Relaxed structures from a DFT study of Hf on C's site in SiC (P63mc)

They can include metastable forms and reference structures, such as a clean host or a free molecule. Learned potentials proposed many of the starting structures, and made any amorphous part.

A periodic cell (C47HfSi48, charge +3, atomic moments summing to 0.6 μB), relaxed in r2SCAN:
96
Lattice="0 0 10.0772 9.2335 5.3309 0 0 10.6619 0" pbc="T T T"
Si 1.548 7.99 0.014
Si 6.154 10.672 0.014
C 1.752 2.788 1.734
C 0.02 0.025 1.888
C 0.015 5.328 1.888
C 6.181 5.345 1.917
C 3.114 5.361 1.879
C 1.541 8.003 1.901
C 4.571 8.04 1.875
C 7.726 8.002 1.888
C 3.083 10.676 1.888
C 6.163 10.659 1.901
C 4.661 13.342 1.879
C 7.71 13.265 1.875
Si 0.293 1.947 2.156
Si 6.051 7.168 2.408
Si 7.693 14.983 2.408
Si 4.616 4.442 2.528
Si 1.578 4.496 2.496
Si 0.024 7.092 2.529
Si 3.066 7.115 2.527
Si 1.567 9.771 2.535
Si 4.614 9.802 2.529
Si 7.707 9.799 2.534
Si 3.143 12.446 2.496
Si 6.156 12.424 2.527
Hf 8.05 6.425 3.711
C 3.041 1.761 4.382
C 1.507 4.419 4.382
C 4.59 4.427 4.414
C -0.001 7.105 4.419
C 3.077 7.082 4.416
C 1.593 9.715 4.432
C 4.613 9.775 4.419
C 7.671 9.85 4.431
C 6.133 12.449 4.416
C 6.123 7.128 4.453
C 7.695 15.065 4.452
Si 1.443 2.61 4.955
Si 4.582 2.654 5.041
Si 3.051 5.306 5.041
Si 0.008 5.341 5.051
Si 6.064 5.277 5.122
Si 1.55 7.941 5.063
Si 4.567 8.016 5.071
Si 3.09 10.664 5.05
Si 6.113 10.7 5.063
Si 7.687 13.274 5.071
Si 7.521 8.242 5.274
Si 0.125 10.39 5.273
C 1.491 2.638 6.88
C 3.066 5.328 6.912
C 1.531 7.982 6.942
C 4.6 7.995 6.947
C 3.073 10.66 6.93
C 6.139 10.662 6.942
C 9.23 10.659 6.93
C 4.608 13.318 6.912
C 7.685 13.313 6.947
C 6.142 5.322 6.962
C 7.656 8.02 7.051
C 0.001 10.616 7.051
Si 3.074 3.551 7.503
Si 0.007 3.567 7.573
Si 1.537 6.207 7.569
Si 4.594 6.218 7.573
Si 7.679 6.21 7.589
Si 3.06 8.886 7.569
Si 6.104 8.911 7.621
Si 1.554 11.549 7.573
Si 7.687 11.533 7.569
Si 4.605 11.554 7.569
Si 6.144 14.195 7.573
Si 9.23 14.157 7.621
C 3.124 3.58 9.382
C 1.555 0.902 9.453
C 0.02 3.561 9.453
C 1.547 6.22 9.46
C 4.626 6.233 9.463
C 7.7 6.222 9.469
C 0.006 8.867 9.491
C 3.068 8.894 9.456
C 6.144 8.898 9.491
C 7.698 11.537 9.456
C 4.622 11.557 9.46
C 6.172 14.216 9.463
Si 1.613 2.708 9.964
Si 7.7 8.007 10.045
Si 0.012 10.661 10.045
Si 0.01 5.335 10.075
Si 3.09 5.339 10.061
Si 6.161 5.334 10.061
Si 4.596 8.013 10.061
Si 3.087 10.668 10.075
Si 4.63 13.334 10.061
Si 7.699 13.301 10.061

A periodic cell (C47HfSi48, charge +2), relaxed in r2SCAN:
96
Lattice="0 0 10.0772 9.2335 5.3309 0 0 10.6619 0" pbc="T T T"
Si 6.145 5.323 0.004
Si 4.595 7.995 0.019
Si 3.066 10.654 0.004
Si 4.617 13.326 0.019
C 9.223 15.748 1.734
C 1.524 2.632 1.898
C 4.606 2.658 1.905
C 3.118 5.343 1.882
C 6.15 5.317 1.892
C 1.535 7.953 1.882
C 4.605 7.988 1.904
C 7.685 7.963 1.897
C 3.061 10.648 1.89
C 9.221 10.634 1.918
C 6.091 10.675 1.882
C 7.675 13.285 1.882
Si 9.222 6.767 2.18
Si 1.62 4.492 2.44
Si 7.585 9.823 2.438
Si 4.625 4.426 2.534
Si 3.071 7.108 2.534
Si 6.119 7.079 2.545
Si 1.553 9.715 2.503
Si 4.582 9.757 2.534
Si 3.089 12.411 2.545
Si 6.137 12.441 2.535
Si 9.221 12.437 2.532
Si 7.657 15.047 2.504
Hf 9.216 8.451 3.757
C 4.604 4.441 4.423
C 7.692 4.496 4.388
C 3.027 7.123 4.421
C 6.019 7.085 4.435
C 1.52 9.83 4.387
C 4.604 9.771 4.424
C 3.191 12.418 4.434
C 6.184 12.455 4.423
C 9.22 12.476 4.417
C 1.563 4.466 4.454
C 7.643 9.797 4.453
Si 9.222 5.528 4.935
Si 6.132 5.322 5.049
Si 1.513 8.045 5.039
Si 3.079 10.654 5.048
Si 7.696 13.375 5.04
Si 3.095 5.356 5.074
Si 4.541 8.008 5.064
Si 6.112 10.688 5.074
Si 9.223 10.767 5.117
Si 4.671 13.34 5.064
Si 1.809 2.634 5.246
Si 7.396 7.963 5.252
C 4.618 2.683 6.947
C 6.144 5.339 6.933
C 9.222 5.398 6.881
C 1.528 8.014 6.915
C 4.592 8.013 6.947
C 3.066 10.67 6.933
C 7.682 13.345 6.916
C 1.577 2.689 7.049
C 3.075 5.349 6.952
C 6.135 10.68 6.952
C 9.222 10.678 6.962
C 7.631 8.02 7.052
Si 9.223 14.236 7.499
Si 1.536 0.886 7.576
Si 3.111 3.586 7.618
Si 6.155 3.566 7.571
Si 1.537 6.242 7.572
Si 4.615 6.239 7.572
Si 7.676 6.217 7.576
Si 3.057 8.897 7.571
Si 6.099 8.917 7.62
Si 9.222 8.896 7.582
Si 4.597 11.57 7.573
Si 7.674 11.573 7.573
C 9.224 14.169 9.38
C 3.087 3.561 9.495
C 6.15 3.55 9.463
C 1.535 6.209 9.465
C 4.619 6.226 9.461
C 7.687 6.202 9.459
C 3.063 8.881 9.463
C 6.125 8.893 9.496
C 9.224 8.879 9.473
C 1.526 11.534 9.459
C 7.678 11.54 9.465
C 4.595 11.558 9.461
Si 9.223 15.913 9.969
Si 1.536 2.657 10.059
Si 3.089 5.34 10.07
Si 1.527 7.985 10.064
Si 7.675 7.989 10.058
Si 6.122 10.672 10.071
Si 9.223 10.655 10.069
Si 7.685 13.316 10.064

A periodic cell (C47HfSi48), relaxed in r2SCAN:
96
Lattice="0 0 10.0772 9.2335 5.3309 0 0 10.6619 0" pbc="T T T"
Si 1.552 2.663 0.016
Si 7.697 7.995 0.013
Si 0.009 10.651 0.015
C 1.557 2.666 1.902
C 0.009 5.325 1.875
C 3.096 5.333 1.872
C 6.164 5.326 1.875
C 1.548 7.98 1.872
C 4.615 7.997 1.873
C 7.692 7.997 1.897
C 0.007 10.645 1.899
C 3.085 10.657 1.875
C 6.154 10.663 1.87
C 4.635 13.328 1.871
C 7.7 13.31 1.871
Si 1.557 4.449 2.495
Si 4.626 4.438 2.506
Si 0.007 7.1 2.505
Si 3.085 7.104 2.511
Si 6.149 7.105 2.494
Si 1.55 9.755 2.493
Si 4.622 9.77 2.506
Si 7.692 9.778 2.491
Si 3.1 12.437 2.494
Si 6.162 12.432 2.51
Si 7.697 15.084 2.492
Si 0.002 1.77 2.677
C 4.624 4.437 4.404
C 1.592 4.568 4.38
C 0.008 7.102 4.405
C 3.085 7.109 4.402
C 6.03 7.068 4.377
C 1.64 9.675 4.377
C 4.625 9.768 4.405
C 7.67 9.897 4.375
C 3.219 12.407 4.379
C 6.166 12.43 4.401
C 7.606 14.999 4.376
Si 1.957 2.898 5.036
Si 0.013 5.333 5.031
Si 6.153 5.318 5.027
Si 3.126 5.375 5.035
Si 1.566 7.939 5.037
Si 4.567 8.004 5.038
Si 3.094 10.656 5.03
Si 6.128 10.699 5.036
Si 4.685 13.332 5.035
Si 7.684 13.265 5.035
Si 7.248 8.25 5.055
Si 0.003 10.144 5.05
Hf 9.225 7.094 5.469
C 1.591 2.686 6.944
C 0.008 5.334 6.917
C 3.097 5.339 6.923
C 6.154 5.321 6.915
C 1.554 7.973 6.924
C 4.605 7.994 6.926
C 7.657 8.014 6.949
C 0.005 10.604 6.948
C 3.092 10.653 6.916
C 6.151 10.673 6.923
C 4.64 13.326 6.923
C 7.695 13.305 6.924
Si 6.136 8.897 7.55
Si 0.013 3.59 7.578
Si 3.111 3.564 7.551
Si 1.559 6.211 7.559
Si 4.622 6.225 7.558
Si 7.664 6.19 7.582
Si 0.008 8.846 7.551
Si 3.078 8.872 7.558
Si 1.583 11.528 7.577
Si 7.692 11.543 7.557
Si 4.627 11.558 7.557
Si 6.171 14.202 7.557
C 3.097 3.556 9.449
C 1.55 6.207 9.446
C 4.631 6.222 9.444
C 0.009 8.867 9.447
C 3.08 8.883 9.445
C 6.153 8.887 9.447
C 7.701 11.539 9.444
C 4.62 11.553 9.444
C 6.173 14.213 9.443
C 0.01 3.545 9.456
C 7.707 6.216 9.457
C 1.544 11.548 9.456
Si 0.008 5.328 10.07
Si 3.094 5.328 10.069
Si 6.162 5.325 10.071
Si 1.544 7.984 10.068
Si 4.62 7.999 10.07
Si 3.088 10.657 10.071
Si 6.155 10.658 10.067
Si 4.63 13.329 10.068
Si 7.706 13.315 10.069

A periodic cell (C47HfSi48, charge -2), relaxed in r2SCAN:
96
Lattice="0 0 10.0772 9.2335 5.3309 0 0 10.6619 0" pbc="T T T"
Si 4.622 2.671 0.006
Si 3.085 5.333 0.007
Si 9.229 5.327 0.007
Si 7.689 7.994 0.008
Si 3.068 10.655 0.005
Si 9.222 10.657 0.005
C 1.532 2.662 1.862
C 3.064 5.325 1.89
C 6.15 5.327 1.858
C 1.518 7.972 1.87
C 4.588 7.995 1.869
C 7.673 7.987 1.885
C 9.214 10.645 1.887
C 3.054 10.653 1.887
C 6.124 10.655 1.871
C 4.605 13.318 1.889
C 7.679 13.302 1.869
C 9.214 15.977 1.884
Si 3.041 1.775 2.516
Si 1.518 4.412 2.517
Si 4.616 4.441 2.504
Si 3.055 7.092 2.519
Si 6.127 7.105 2.49
Si 1.515 9.743 2.507
Si 4.586 9.767 2.519
Si 7.657 9.767 2.508
Si 6.131 12.427 2.518
Si 9.213 12.415 2.52
Si 7.677 15.08 2.49
Si 9.225 7.102 2.665
C 1.479 4.468 4.395
C 4.661 4.468 4.371
C 3.045 7.069 4.407
C 6.007 7.098 4.366
C 1.563 9.623 4.384
C 4.558 9.759 4.41
C 7.576 9.87 4.386
C 3.069 12.374 4.394
C 6.106 12.429 4.406
C 9.193 12.395 4.411
C 7.612 14.98 4.366
Si 6.176 5.342 5.01
Si 1.52 7.906 5.034
Si 4.538 7.992 5.026
Si 7.421 8.099 4.96
Si 3.007 10.637 5.042
Si 9.177 10.613 5.042
Si 6.067 10.69 5.034
Si 7.652 13.26 5.026
Si 9.186 15.704 4.96
Si 4.626 2.711 5.069
Si 3.123 5.316 5.071
Hf 0.352 1.98 5.312
Si 2.371 3.146 5.372
C 6.166 5.336 6.903
C 1.544 7.987 6.921
C 4.627 8.009 6.916
C 7.703 8.011 6.913
C 3.092 10.65 6.931
C 0.018 10.661 6.912
C 6.15 10.67 6.92
C 9.23 10.68 6.931
C 7.711 13.33 6.915
C 3.103 5.393 6.97
C 4.682 13.319 6.968
C 1.599 2.701 7.108
Si 7.702 6.223 7.513
Si 0.018 8.897 7.528
Si 6.176 8.893 7.529
Si 0.005 3.595 7.58
Si 3.167 3.605 7.586
Si 1.547 6.231 7.562
Si 4.639 6.249 7.558
Si 3.084 8.876 7.551
Si 1.578 11.533 7.58
Si 4.631 11.552 7.562
Si 7.69 11.56 7.551
Si 6.192 14.219 7.558
C 7.706 6.226 9.427
C 0 8.879 9.433
C 3.069 8.879 9.445
C 6.151 8.887 9.434
C 7.684 11.545 9.444
C 3.107 3.571 9.478
C 1.532 6.209 9.456
C 4.63 6.228 9.451
C 9.224 8.89 9.467
C 1.539 11.54 9.466
C 4.604 11.55 9.455
C 6.17 14.222 9.451
Si 1.547 2.67 10.072
Si 6.17 5.339 10.059
Si 1.528 7.985 10.067
Si 4.612 8.002 10.065
Si 6.14 10.658 10.067
Si 7.697 13.321 10.065

A periodic cell (C91HfSi92), relaxed in r2SCAN:
184
Lattice="1.5389 7.9964 10.0772 10.7724 7.9964 0 -9.2335 10.6619 0" pbc="T T T"
Si 6.154 5.344 0.017
Si -1.546 7.982 0.02
Si 1.545 7.986 0.019
Si 4.619 8.008 0.003
Si -3.078 10.659 0.011
Si 0 10.652 0.012
Si 3.079 10.663 0.005
Si -4.613 13.334 0.006
Si -1.538 13.33 0.01
Si 1.543 13.327 0.006
C 1.733 2.779 1.746
Si 0.18 1.883 1.785
C 0.003 5.329 1.883
C 3.101 5.356 1.881
C -4.623 7.997 1.885
C -1.545 7.99 1.901
C 1.547 7.993 1.899
C 4.629 8.01 1.893
C 7.705 8.005 1.901
C -6.16 10.666 1.879
C -3.08 10.657 1.894
C -0.002 10.658 1.896
C 3.073 10.66 1.892
C 6.118 10.696 1.861
C 9.208 10.684 1.873
C -4.59 13.33 1.889
C -1.532 13.319 1.896
C 1.544 13.319 1.892
C 4.608 13.333 1.877
C 7.693 13.33 1.89
C 0.008 15.943 1.867
C -3.067 16.003 1.902
C 3.075 15.994 1.882
C 1.54 18.627 1.872
Si -1.536 4.462 2.54
Si 1.565 4.471 2.506
Si -3.087 7.113 2.526
Si 0.002 7.108 2.524
Si 3.091 7.115 2.524
Si 6.155 7.11 2.535
Si -4.621 9.774 2.52
Si -1.542 9.77 2.525
Si 1.535 9.771 2.523
Si 4.603 9.78 2.524
Si 7.598 9.812 2.473
Si -6.123 12.446 2.509
Si -3.071 12.435 2.523
Si 0.003 12.433 2.524
Si 3.079 12.436 2.52
Si 6.147 12.463 2.515
Si -4.612 15.107 2.521
Si -1.544 15.087 2.528
Si 1.554 15.087 2.52
Si 4.614 15.105 2.515
Si -0.021 17.664 2.477
Si 3.092 17.764 2.536
Hf 0.55 19.858 3.712
C 1.508 4.42 4.388
C -0.002 7.121 4.414
C 3.074 7.098 4.413
C -4.617 9.779 4.412
C -1.542 9.777 4.415
C 1.539 9.775 4.413
C 4.617 9.773 4.415
C 7.664 9.778 4.409
C -6.197 12.428 4.389
C -3.094 12.438 4.415
C -0.007 12.436 4.415
C 3.075 12.437 4.411
C 6.153 12.44 4.409
C 9.19 12.541 4.44
C -4.629 15.096 4.41
C -1.54 15.098 4.421
C 1.541 15.095 4.412
C 4.629 15.079 4.409
C 7.673 15.135 4.417
C -0.012 17.732 4.415
C 3.139 17.685 4.439
C -3.086 17.76 4.421
Si 2.849 21.194 4.883
Si 0.006 5.348 5.035
Si -1.546 8.003 5.035
Si 1.539 7.998 5.033
Si 4.608 7.99 5.035
Si -3.082 10.664 5.037
Si -0.003 10.661 5.034
Si 3.075 10.662 5.034
Si 6.154 10.671 5.043
Si -4.66 13.316 5.025
Si -1.552 13.319 5.039
Si 1.533 13.321 5.034
Si 4.616 13.319 5.032
Si -6.185 15.963 5.025
Si -3.089 15.976 5.041
Si 6.143 16.007 5.039
Si 4.626 18.663 5.036
Si 7.659 13.377 5.052
Si 3.099 15.941 5.053
Si 0.007 15.974 5.053
Si -1.572 18.635 5.085
Si 9.141 10.873 5.266
Si 1.672 18.472 5.276
C 1.539 7.996 6.917
C -3.084 10.662 6.924
C -0.004 10.661 6.918
C 3.082 10.665 6.915
C 6.158 10.659 6.926
C -4.638 13.322 6.914
C -1.55 13.323 6.923
C 1.535 13.331 6.916
C 4.618 13.335 6.914
C 7.678 13.34 6.942
C 10.767 13.327 6.928
C -6.17 15.98 6.911
C -3.082 15.987 6.926
C -0.003 15.979 6.943
C 3.077 15.975 6.943
C 6.147 16.002 6.929
C 9.225 15.992 6.92
C -4.609 18.648 6.915
C -1.533 18.656 6.948
C 4.608 18.659 6.929
C 3.017 21.29 6.876
C 1.551 18.593 7.085
C -0.047 21.366 7.077
Si -0.005 8.882 7.541
Si 3.087 8.879 7.532
Si 1.537 11.557 7.532
Si 4.63 11.562 7.528
Si -7.696 16.878 7.55
Si -4.628 16.868 7.548
Si 6.146 19.547 7.55
Si 4.573 22.189 7.515
Si -1.545 11.549 7.551
Si 7.654 11.58 7.622
Si -3.095 14.207 7.551
Si -0.011 14.203 7.56
Si 3.079 14.204 7.562
Si 6.148 14.231 7.564
Si 9.23 14.219 7.56
Si 1.539 16.826 7.629
Si -1.542 16.868 7.571
Si 4.611 16.884 7.565
Si 7.691 16.884 7.554
Si -3.083 19.547 7.566
Si 0.001 19.547 7.586
Si 3.082 19.552 7.589
Si 1.545 22.215 7.582
C 3.112 8.889 9.407
C -1.53 11.551 9.438
C 1.558 11.576 9.408
C 4.668 11.584 9.39
C -3.081 14.212 9.447
C -4.618 16.877 9.443
C 10.761 16.876 9.425
C 6.15 19.549 9.443
C 4.606 22.21 9.43
C 3.081 24.888 9.438
C -0.003 14.21 9.454
C 3.084 14.213 9.456
C 6.162 14.234 9.457
C 9.235 14.219 9.46
C -1.54 16.877 9.462
C 1.537 16.851 9.502
C 4.614 16.884 9.46
C 7.697 16.889 9.454
C -3.072 19.549 9.458
C -0.002 19.543 9.476
C 3.081 19.547 9.476
C -1.547 22.229 9.496
C 1.546 22.211 9.468
Si 1.551 8.036 10.049
Si 3.136 10.696 9.969
Si 7.695 18.674 10.047
Si 0.039 10.654 10.05
Si -1.54 13.321 10.072
Si 1.541 13.328 10.069
Si 4.631 13.336 10.07
Si -3.084 15.988 10.073
Si 9.241 16 10.062
Si -4.614 18.655 10.063
Si 6.146 21.327 10.062
Si 1.551 23.988 10.055
Si 4.61 23.991 10.061

A periodic cell (C91HfSi92, charge +2), relaxed in r2SCAN:
184
Lattice="1.5389 7.9964 10.0772 10.7724 7.9964 0 -9.2335 10.6619 0" pbc="T T T"
Si 6.153 5.335 0.012
Si -3.081 10.657 0.006
Si -0.001 10.66 0.01
Si 3.079 10.659 0.005
Si -4.624 13.323 0.011
Si -1.547 13.32 0.009
Si 1.544 13.321 0.006
Si 4.627 13.318 0.011
Si 3.091 15.976 0
C 1.54 18.415 1.723
C 1.533 2.635 1.884
C 0 5.309 1.906
C 3.131 5.353 1.862
C -4.621 7.995 1.886
C -1.538 7.989 1.885
C 1.538 7.989 1.885
C 4.623 8.002 1.887
C 7.694 7.986 1.881
C 9.237 10.631 1.883
C -6.155 10.653 1.88
C -3.079 10.655 1.893
C -0.003 10.656 1.894
C 3.074 10.657 1.89
C 6.157 10.657 1.889
C -4.618 13.32 1.897
C -1.541 13.315 1.892
C 1.537 13.318 1.89
C 4.615 13.314 1.895
C 7.644 13.348 1.861
C -3.068 15.992 1.893
C -0.008 15.955 1.879
C 3.091 15.958 1.885
Si 1.538 20.099 2.168
Si -1.635 4.495 2.423
Si 1.635 4.496 2.423
Si -3.088 7.126 2.52
Si -0.001 7.119 2.523
Si 3.089 7.128 2.519
Si 6.152 7.102 2.521
Si 7.667 9.747 2.533
Si -4.612 9.766 2.52
Si -1.539 9.771 2.521
Si 1.534 9.773 2.52
Si 4.607 9.775 2.522
Si -6.13 12.412 2.536
Si -3.068 12.429 2.525
Si 0.001 12.433 2.522
Si 3.072 12.433 2.522
Si 6.129 12.428 2.526
Si -4.586 15.094 2.521
Si -1.538 15.086 2.521
Si 1.541 15.089 2.518
Si 4.623 15.088 2.523
Si -0.031 17.712 2.497
Si 3.111 17.715 2.5
Hf 10.772 11.108 3.744
C 1.58 4.458 4.436
C -0.003 7.129 4.413
C 3.078 7.105 4.411
C -4.602 9.767 4.413
C -1.539 9.775 4.413
C 1.527 9.775 4.411
C 4.57 9.776 4.414
C 7.56 9.751 4.425
C -6.023 12.413 4.425
C -3.028 12.442 4.417
C 0.016 12.444 4.414
C 3.072 12.447 4.415
C 6.132 12.445 4.418
C 9.189 12.454 4.436
C -4.595 15.099 4.41
C -1.521 15.122 4.414
C 1.541 15.124 4.409
C 4.607 15.125 4.415
C 7.69 15.102 4.413
C -3.089 17.765 4.412
C 0.01 17.826 4.383
C 3.07 17.826 4.385
Si 1.539 18.849 4.936
Si -1.554 8.01 5.04
Si 1.548 8.009 5.038
Si 4.613 8.002 5.038
Si -3.067 10.666 5.04
Si -0.003 10.668 5.036
Si 3.051 10.671 5.037
Si -1.505 13.34 5.04
Si 1.543 13.343 5.036
Si 4.596 13.348 5.043
Si -3.063 15.996 5.039
Si 0.018 16.031 5.032
Si 3.064 16.031 5.031
Si 6.152 15.996 5.04
Si -1.562 18.643 5.039
Si 4.642 18.64 5.04
Si -0.006 5.419 5.102
Si 6.073 10.672 5.053
Si -4.535 13.33 5.051
Si 7.648 13.34 5.061
Si -6.107 16.001 5.052
Si 8.952 10.615 5.232
Si 3.359 21.277 5.232
C 1.539 7.988 6.922
C -3.073 10.667 6.927
C -0.001 10.665 6.924
C 3.067 10.668 6.926
C 6.134 10.674 6.939
C -4.596 13.333 6.936
C -1.525 13.34 6.929
C 1.541 13.34 6.926
C 4.609 13.341 6.932
C 7.683 13.335 6.94
C 10.764 13.326 6.941
C -6.135 15.991 6.925
C -3.071 15.998 6.926
C 0.005 16.019 6.919
C 3.077 16.019 6.919
C 6.156 16.002 6.926
C 9.229 15.991 6.923
C -4.614 18.663 6.922
C -1.541 18.666 6.928
C 1.539 18.73 6.878
C 4.621 18.665 6.928
C -0.054 21.34 7.038
C 3.129 21.339 7.037
Si -0.005 8.886 7.539
Si 3.081 8.887 7.539
Si 1.533 11.559 7.545
Si -7.68 16.862 7.536
Si 1.54 16.923 7.525
Si -1.537 11.558 7.55
Si 4.599 11.561 7.559
Si 7.647 11.575 7.615
Si -3.063 14.224 7.559
Si 0.01 14.235 7.55
Si 3.071 14.237 7.55
Si 6.147 14.233 7.56
Si 9.219 14.223 7.571
Si -4.604 16.89 7.559
Si -1.538 16.889 7.558
Si 4.62 16.89 7.559
Si 7.693 16.888 7.557
Si -0.008 19.541 7.586
Si 3.086 19.54 7.586
Si 6.164 19.549 7.563
Si -3.082 19.553 7.561
Si 1.537 22.21 7.579
Si 4.666 22.23 7.609
C 3.076 8.871 9.433
C -1.539 11.548 9.45
C 1.536 11.548 9.449
C -3.08 14.218 9.449
C 6.162 14.224 9.449
C 1.539 16.893 9.434
C 10.774 16.865 9.433
C 3.083 24.812 9.398
C 4.611 11.55 9.456
C 0.003 14.22 9.453
C 3.077 14.221 9.453
C 9.234 14.209 9.457
C -4.615 16.879 9.451
C -1.541 16.881 9.452
C 4.62 16.882 9.453
C 7.698 16.881 9.45
C -3.078 19.548 9.454
C -0.003 19.538 9.469
C 3.078 19.538 9.468
C 6.158 19.543 9.456
C -1.557 22.219 9.488
C 1.535 22.197 9.459
C 4.638 22.206 9.481
Si 1.54 7.914 9.953
Si -0.003 10.652 10.04
Si 3.075 10.653 10.042
Si -1.548 13.335 10.044
Si 4.629 13.337 10.046
Si 1.539 13.326 10.055
Si -3.076 15.993 10.075
Si 0.002 16.003 10.067
Si 3.076 16.003 10.067
Si 6.158 15.999 10.075
Si 9.229 15.986 10.068
Si -4.611 18.653 10.067
Si 7.693 18.654 10.075
Si 1.536 23.967 10.069

A periodic cell (C91HfSi92, charge +4, atomic moments summing to 1.2 μB), relaxed in r2SCAN:
184
Lattice="1.5389 7.9964 10.0772 10.7724 7.9964 0 -9.2335 10.6619 0" pbc="T T T"
Si 6.152 5.341 0.006
Si -1.546 7.989 0.014
Si 1.545 7.99 0.01
Si -3.081 10.654 0.009
Si 0 10.653 0.014
Si 3.074 10.658 0.003
Si -4.604 13.329 0.001
Si -1.538 13.322 0.009
Si 1.544 13.32 0.009
C 1.709 2.765 1.753
Si 0.205 1.9 1.921
C 0.003 5.333 1.879
C 3.097 5.351 1.878
C -4.623 7.995 1.882
C -1.543 7.992 1.895
C 1.544 7.995 1.892
C 4.627 8.006 1.888
C 7.71 8.007 1.906
C -6.156 10.663 1.877
C -3.08 10.657 1.889
C -0.004 10.657 1.893
C 3.068 10.66 1.887
C 6.096 10.703 1.853
C 9.248 10.661 1.866
C -4.593 13.331 1.886
C -1.535 13.315 1.89
C 1.541 13.316 1.891
C 4.603 13.335 1.878
C 7.691 13.326 1.883
C 0.004 15.922 1.859
C -3.068 16 1.893
C 3.069 15.996 1.88
C 1.542 18.675 1.864
Si 7.567 9.825 2.389
Si -0.022 17.634 2.393
Si -1.536 4.484 2.515
Si 1.56 4.494 2.495
Si -3.084 7.117 2.517
Si 0.001 7.12 2.518
Si 3.083 7.117 2.517
Si 6.136 7.099 2.529
Si -4.609 9.767 2.515
Si -1.541 9.77 2.521
Si 1.531 9.772 2.52
Si 4.583 9.773 2.518
Si -6.104 12.431 2.498
Si -3.069 12.429 2.519
Si 0.001 12.428 2.523
Si 3.076 12.433 2.518
Si 6.138 12.475 2.512
Si -4.612 15.107 2.515
Si -1.557 15.072 2.522
Si 1.56 15.072 2.52
Si 4.617 15.105 2.51
Si 3.111 17.756 2.514
Hf 0.355 19.748 3.685
C 1.503 4.419 4.386
C -0.001 7.12 4.41
C 3.066 7.096 4.409
C -4.612 9.777 4.407
C -1.541 9.776 4.412
C 1.538 9.774 4.411
C 4.613 9.767 4.408
C 7.68 9.797 4.425
C -6.199 12.421 4.388
C -3.096 12.437 4.41
C -0.009 12.435 4.414
C 3.075 12.437 4.41
C 6.15 12.444 4.404
C 9.21 12.529 4.413
C -4.63 15.096 4.406
C -1.547 15.1 4.411
C 1.541 15.092 4.41
C 4.629 15.09 4.404
C 7.682 15.129 4.409
C 0.013 17.738 4.433
C 3.139 17.707 4.412
C -3.097 17.756 4.416
Si 0.006 5.368 5.042
Si -1.544 8.007 5.033
Si 1.536 8.004 5.03
Si 4.592 7.991 5.042
Si -3.075 10.661 5.036
Si -0.004 10.66 5.031
Si 3.066 10.665 5.031
Si 6.107 10.689 5.049
Si -4.632 13.326 5.035
Si -1.55 13.314 5.038
Si 1.531 13.308 5.037
Si 4.606 13.326 5.033
Si 7.647 13.385 5.049
Si -6.162 15.98 5.033
Si -3.093 15.968 5.046
Si 6.149 16.004 5.04
Si 4.646 18.65 5.046
Si 3.051 21.311 5.03
Si -0.001 15.925 5.062
Si 3.099 15.925 5.052
Si -1.626 18.605 5.122
Si 9.083 10.928 5.25
Si 1.691 18.386 5.258
C 1.536 7.995 6.919
C -3.084 10.662 6.923
C -0.005 10.663 6.92
C 3.082 10.665 6.918
C 6.161 10.658 6.922
C -4.635 13.322 6.915
C -1.55 13.326 6.922
C 1.535 13.329 6.923
C 4.619 13.336 6.913
C 7.686 13.334 6.932
C 10.767 13.325 6.926
C -6.169 15.983 6.915
C -3.085 15.987 6.925
C -0.005 15.985 6.937
C 3.076 15.983 6.934
C 6.152 15.999 6.925
C 9.228 15.993 6.921
C -4.618 18.652 6.922
C 4.61 18.655 6.925
C 3.04 21.3 6.91
C 1.547 18.624 7.032
C -1.544 18.652 6.956
C -0.023 21.345 7.026
Si -0.006 8.886 7.526
Si 3.077 8.884 7.529
Si -1.548 11.552 7.537
Si 1.535 11.554 7.527
Si 4.625 11.566 7.523
Si -7.696 16.881 7.54
Si 7.691 16.884 7.549
Si 6.15 19.546 7.549
Si 4.606 22.205 7.544
Si 7.653 11.58 7.611
Si -3.091 14.208 7.554
Si -0.01 14.2 7.56
Si 3.078 14.205 7.56
Si 6.148 14.231 7.56
Si 9.228 14.225 7.554
Si 1.538 16.823 7.62
Si -4.626 16.871 7.552
Si -1.55 16.857 7.579
Si 4.617 16.878 7.564
Si -3.097 19.548 7.572
Si -0.012 19.537 7.597
Si 3.097 19.542 7.596
Si 1.548 22.225 7.585
C 3.088 8.893 9.43
C -1.55 11.559 9.44
C 1.55 11.557 9.429
C 4.67 11.582 9.399
C -3.087 14.213 9.446
C -4.622 16.879 9.444
C 10.772 16.884 9.433
C 6.14 19.551 9.438
C 4.605 22.208 9.439
C 3.077 24.868 9.44
C -0.004 14.213 9.451
C 3.082 14.213 9.451
C 6.164 14.229 9.451
C 9.238 14.217 9.456
C -1.542 16.876 9.46
C 1.537 16.864 9.485
C 4.615 16.882 9.455
C 7.696 16.888 9.453
C -3.077 19.55 9.456
C -0.003 19.542 9.467
C 3.077 19.545 9.469
C -1.537 22.223 9.479
C 1.545 22.2 9.458
Si 3.15 10.706 9.935
Si 1.542 7.986 9.986
Si -0.011 10.676 9.985
Si 9.233 15.997 10.039
Si 7.671 18.673 10.03
Si 1.539 23.968 10.041
Si -1.547 13.338 10.067
Si 1.54 13.339 10.063
Si 4.63 13.345 10.065
Si -3.084 15.988 10.072
Si 6.153 15.999 10.073
Si -4.61 18.65 10.063
Si 6.147 21.325 10.066
Si 4.62 23.98 10.063
